Relaxed crystal structures

Ge5Se6 (C2/m), relaxed in r2SCAN+rVV10:
{"group": "C2/m", "cell": {"a": 6.656, "b": 11.655, "c": 6.704, "beta": 109.55}, "sites": [["Ge", "2a", 0, 0, 0], ["Ge", "4g", 0, 0.3225, 0], ["Ge", "4h", 0, 0.1574, 0.5], ["Se", "4i", 0.2432, 0, 0.7447], ["Se", "8j", 0.2465, 0.1679, 0.2476]]}

TiGeSe (P4/nmm), relaxed in r2SCAN+rVV10:
{"group": "P4/nmm", "origin": 2, "cell": {"a": 3.587, "c": 7.878}, "sites": [["Ge", "2a", 0.75, 0.25, 0], ["Ti", "2c", 0.25, 0.25, 0.2628], ["Se", "2c", 0.25, 0.25, 0.6215]]}

GeNbSe (P4/nmm), relaxed in r2SCAN+rVV10:
{"group": "P4/nmm", "origin": 2, "cell": {"a": 3.511, "c": 9.359}, "sites": [["Ge", "2a", 0.75, 0.25, 0], ["Nb", "2c", 0.25, 0.25, 0.2177], ["Se", "2c", 0.25, 0.25, 0.6568]]}

Hf4Ge5Se5 (I4/mmm), relaxed in r2SCAN+rVV10:
{"group": "I4/mmm", "cell": {"a": 3.685, "c": 39.971}, "sites": [["Hf", "4e", 0, 0, 0.2009], ["Hf", "4e", 0, 0, 0.4054], ["Ge", "2a", 0, 0, 0], ["Ge", "8g", 0, 0.5, 0.1474], ["Se", "2b", 0, 0, 0.5], ["Se", "4e", 0, 0, 0.0687], ["Se", "4e", 0, 0, 0.2748]]}

HfGe2Se2 (P4/nmm), relaxed in r2SCAN+rVV10:
{"group": "P4/nmm", "origin": 2, "cell": {"a": 3.743, "c": 14.298}, "sites": [["Ge", "2a", 0.75, 0.25, 0], ["Hf", "2c", 0.25, 0.25, 0.1472], ["Se", "2c", 0.25, 0.25, 0.7833], ["Ge", "2c", 0.25, 0.25, 0.5907], ["Se", "2c", 0.25, 0.25, 0.396]]}

Hf4Ge5Se5 (I4mm), relaxed in r2SCAN+rVV10:
{"group": "I4mm", "cell": {"a": 3.7, "c": 40.412}, "sites": [["Ge", "4b", 0, 0.5, 0], ["Ge", "4b", 0, 0.5, 0.2026], ["Ge", "2a", 0, 0, 0.8437], ["Hf", "2a", 0, 0, 0.053], ["Hf", "2a", 0, 0, 0.6496], ["Hf", "2a", 0, 0, 0.2562], ["Hf", "2a", 0, 0, 0.448], ["Se", "2a", 0, 0, 0.5769], ["Se", "2a", 0, 0, 0.1257], ["Se", "2a", 0, 0, 0.7781], ["Se", "2a", 0, 0, 0.3284], ["Se", "2a", 0, 0, 0.9206]]}

Hf6Ge7Se7 (Amm2), relaxed in r2SCAN+rVV10:
{"group": "Amm2", "cell": {"a": 3.698, "b": 3.694, "c": 56.475}, "sites": [["Ge", "2b", 0.5, 0, 0], ["Ge", "2b", 0.5, 0, 0.1449], ["Ge", "2b", 0.5, 0, 0.29], ["Ge", "2a", 0, 0, 0.5], ["Ge", "2a", 0, 0, 0.6449], ["Ge", "2a", 0, 0, 0.7899], ["Ge", "2b", 0.5, 0, 0.891], ["Hf", "2a", 0, 0, 0.038], ["Hf", "2a", 0, 0, 0.1828], ["Hf", "2a", 0, 0, 0.3282], ["Hf", "2b", 0.5, 0, 0.6071], ["Hf", "2b", 0.5, 0, 0.7521], ["Hf", "2b", 0.5, 0, 0.4628], ["Se", "2a", 0, 0, 0.09], ["Se", "2a", 0, 0, 0.2349], ["Se", "2a", 0, 0, 0.3787], ["Se", "2a", 0, 0, 0.943], ["Se", "2b", 0.5, 0, 0.555], ["Se", "2b", 0.5, 0, 0.6999], ["Se", "2b", 0.5, 0, 0.8442]]}

Hf6Ge7Se7 (I4/mmm), relaxed in r2SCAN+rVV10:
{"group": "I4/mmm", "cell": {"a": 3.687, "c": 56.375}, "sites": [["Ge", "2a", 0, 0, 0], ["Se", "2b", 0, 0, 0.5], ["Ge", "8g", 0, 0.5, 0.1044], ["Ge", "4d", 0, 0.5, 0.25], ["Hf", "4e", 0, 0, 0.433], ["Hf", "4e", 0, 0, 0.1424], ["Hf", "4e", 0, 0, 0.2879], ["Se", "4e", 0, 0, 0.0487], ["Se", "4e", 0, 0, 0.3404], ["Se", "4e", 0, 0, 0.1948]]}

Hf6Ge7Se7 (I4/mmm), relaxed in r2SCAN:
{"group": "I4/mmm", "cell": {"a": 3.697, "c": 56.808}, "sites": [["Ge", "2a", 0, 0, 0], ["Se", "2b", 0, 0, 0.5], ["Ge", "8g", 0, 0.5, 0.1048], ["Ge", "4d", 0, 0.5, 0.25], ["Hf", "4e", 0, 0, 0.4324], ["Hf", "4e", 0, 0, 0.1426], ["Hf", "4e", 0, 0, 0.2877], ["Se", "4e", 0, 0, 0.0491], ["Se", "4e", 0, 0, 0.3402], ["Se", "4e", 0, 0, 0.195]]}

Hf6Ge7Se7 (Amm2), relaxed in r2SCAN:
{"group": "Amm2", "cell": {"a": 3.71, "b": 3.708, "c": 57.053}, "sites": [["Ge", "2b", 0.5, 0, 0], ["Ge", "2b", 0.5, 0, 0.1441], ["Ge", "2b", 0.5, 0, 0.2882], ["Ge", "2a", 0, 0, 0.5], ["Ge", "2a", 0, 0, 0.6441], ["Ge", "2a", 0, 0, 0.7882], ["Ge", "2b", 0.5, 0, 0.8885], ["Hf", "2a", 0, 0, 0.0377], ["Hf", "2a", 0, 0, 0.1816], ["Hf", "2a", 0, 0, 0.3262], ["Hf", "2b", 0.5, 0, 0.6065], ["Hf", "2b", 0.5, 0, 0.7507], ["Hf", "2b", 0.5, 0, 0.463], ["Se", "2a", 0, 0, 0.0895], ["Se", "2a", 0, 0, 0.2336], ["Se", "2a", 0, 0, 0.3763], ["Se", "2a", 0, 0, 0.9434], ["Se", "2b", 0.5, 0, 0.5546], ["Se", "2b", 0.5, 0, 0.6986], ["Se", "2b", 0.5, 0, 0.8421]]}

GeTaSe2 (P-6m2), relaxed in r2SCAN+rVV10:
{"group": "P-6m2", "cell": {"a": 3.368, "c": 8.872}, "sites": [["Ge", "1a", 0, 0, 0], ["Ta", "1d", "1/3", "2/3", 0.5], ["Se", "2g", 0, 0, 0.3103]]}

Hf6Ge7Se7 (P4/nmm), relaxed in r2SCAN+rVV10:
{"group": "P4/nmm", "origin": 2, "cell": {"a": 3.711, "c": 55.104}, "sites": [["Ge", "2c", 0.25, 0.25, 0.0262], ["Ge", "4f", 0.75, 0.25, 0.1296], ["Ge", "4f", 0.75, 0.25, 0.2778], ["Ge", "4f", 0.75, 0.25, 0.4259], ["Hf", "2c", 0.25, 0.25, 0.9094], ["Hf", "2c", 0.25, 0.25, 0.1683], ["Hf", "2c", 0.25, 0.25, 0.7609], ["Hf", "2c", 0.25, 0.25, 0.3165], ["Hf", "2c", 0.25, 0.25, 0.6128], ["Hf", "2c", 0.25, 0.25, 0.4647], ["Se", "2c", 0.25, 0.25, 0.9614], ["Se", "2c", 0.25, 0.25, 0.0741], ["Se", "2c", 0.25, 0.25, 0.8142], ["Se", "2c", 0.25, 0.25, 0.2216], ["Se", "2c", 0.25, 0.25, 0.666], ["Se", "2c", 0.25, 0.25, 0.3697], ["Se", "2c", 0.25, 0.25, 0.5179]]}

Hf6Ge7Se7 (P2/c), relaxed in r2SCAN+rVV10:
{"group": "P2/c", "cell": {"a": 8.19, "b": 8.251, "c": 11.584, "beta": 97.91}, "sites": [["Hf", "4g", 0.0736, 0.2308, 0.1093], ["Hf", "4g", 0.2188, 0.2284, 0.8211], ["Hf", "4g", 0.3607, 0.2299, 0.5352], ["Ge", "2e", 0, 0.502, 0.25], ["Ge", "4g", 0.1424, 0.4998, 0.4642], ["Ge", "4g", 0.2867, 0.4973, 0.1784], ["Ge", "4g", 0.4302, 0.4973, 0.3921], ["Se", "2f", 0.5, 0.8817, 0.25], ["Se", "4g", 0.072, 0.1178, 0.6067], ["Se", "4g", 0.2131, 0.1251, 0.321], ["Se", "4g", 0.3557, 0.1209, 0.0344]]}

Hf6Ge7Se7 (Cmc21), relaxed in r2SCAN+rVV10:
{"group": "Cmc2_1", "cell": {"a": 3.713, "b": 109.271, "c": 3.718}, "sites": [["Hf", "4a", 0, 0.0438, 0], ["Hf", "4a", 0, 0.1185, 0.0007], ["Hf", "4a", 0, 0.1932, 0.0008], ["Hf", "4a", 0, 0.2678, 0.0007], ["Hf", "4a", 0, 0.3424, 0.0007], ["Hf", "4a", 0, 0.417, 0.001], ["Ge", "4a", 0, 0.0635, 0.5], ["Ge", "4a", 0, 0.1381, 0.5007], ["Ge", "4a", 0, 0.2127, 0.5008], ["Ge", "4a", 0, 0.2873, 0.5007], ["Ge", "4a", 0, 0.3619, 0.5007], ["Ge", "4a", 0, 0.4366, 0.5006], ["Ge", "4a", 0, 0.489, 0.9082], ["Se", "4a", 0, 0.0174, 0.985], ["Se", "4a", 0, 0.0918, 0.0008], ["Se", "4a", 0, 0.1664, 0.0007], ["Se", "4a", 0, 0.241, 0.0007], ["Se", "4a", 0, 0.3156, 0.0007], ["Se", "4a", 0, 0.3902, 0.0007], ["Se", "4a", 0, 0.4645, 0.0011]]}

Hf6Ge7Se7 (C2/m), relaxed in r2SCAN+rVV10:
{"group": "C2/m", "cell": {"a": 109.539, "b": 3.711, "c": 3.72, "beta": 89.82}, "sites": [["Hf", "4i", 0.9556, 0, 0.2298], ["Hf", "4i", 0.8811, 0, 0.2381], ["Hf", "4i", 0.8067, 0, 0.2449], ["Hf", "4i", 0.7323, 0, 0.2516], ["Hf", "4i", 0.6579, 0, 0.2583], ["Hf", "4i", 0.5834, 0, 0.2649], ["Ge", "4i", 0.936, 0, 0.7318], ["Ge", "4i", 0.8616, 0, 0.7399], ["Ge", "4i", 0.7872, 0, 0.7467], ["Ge", "4i", 0.7128, 0, 0.7533], ["Ge", "4i", 0.6384, 0, 0.7601], ["Ge", "4i", 0.564, 0, 0.7673], ["Ge", "4i", 0.5118, 0, 0.3573], ["Se", "4i", 0.9821, 0, 0.2146], ["Se", "4i", 0.9078, 0, 0.2357], ["Se", "4i", 0.8334, 0, 0.2425], ["Se", "4i", 0.759, 0, 0.2492], ["Se", "4i", 0.6846, 0, 0.2559], ["Se", "4i", 0.6102, 0, 0.2627], ["Se", "4i", 0.5362, 0, 0.2698]]}
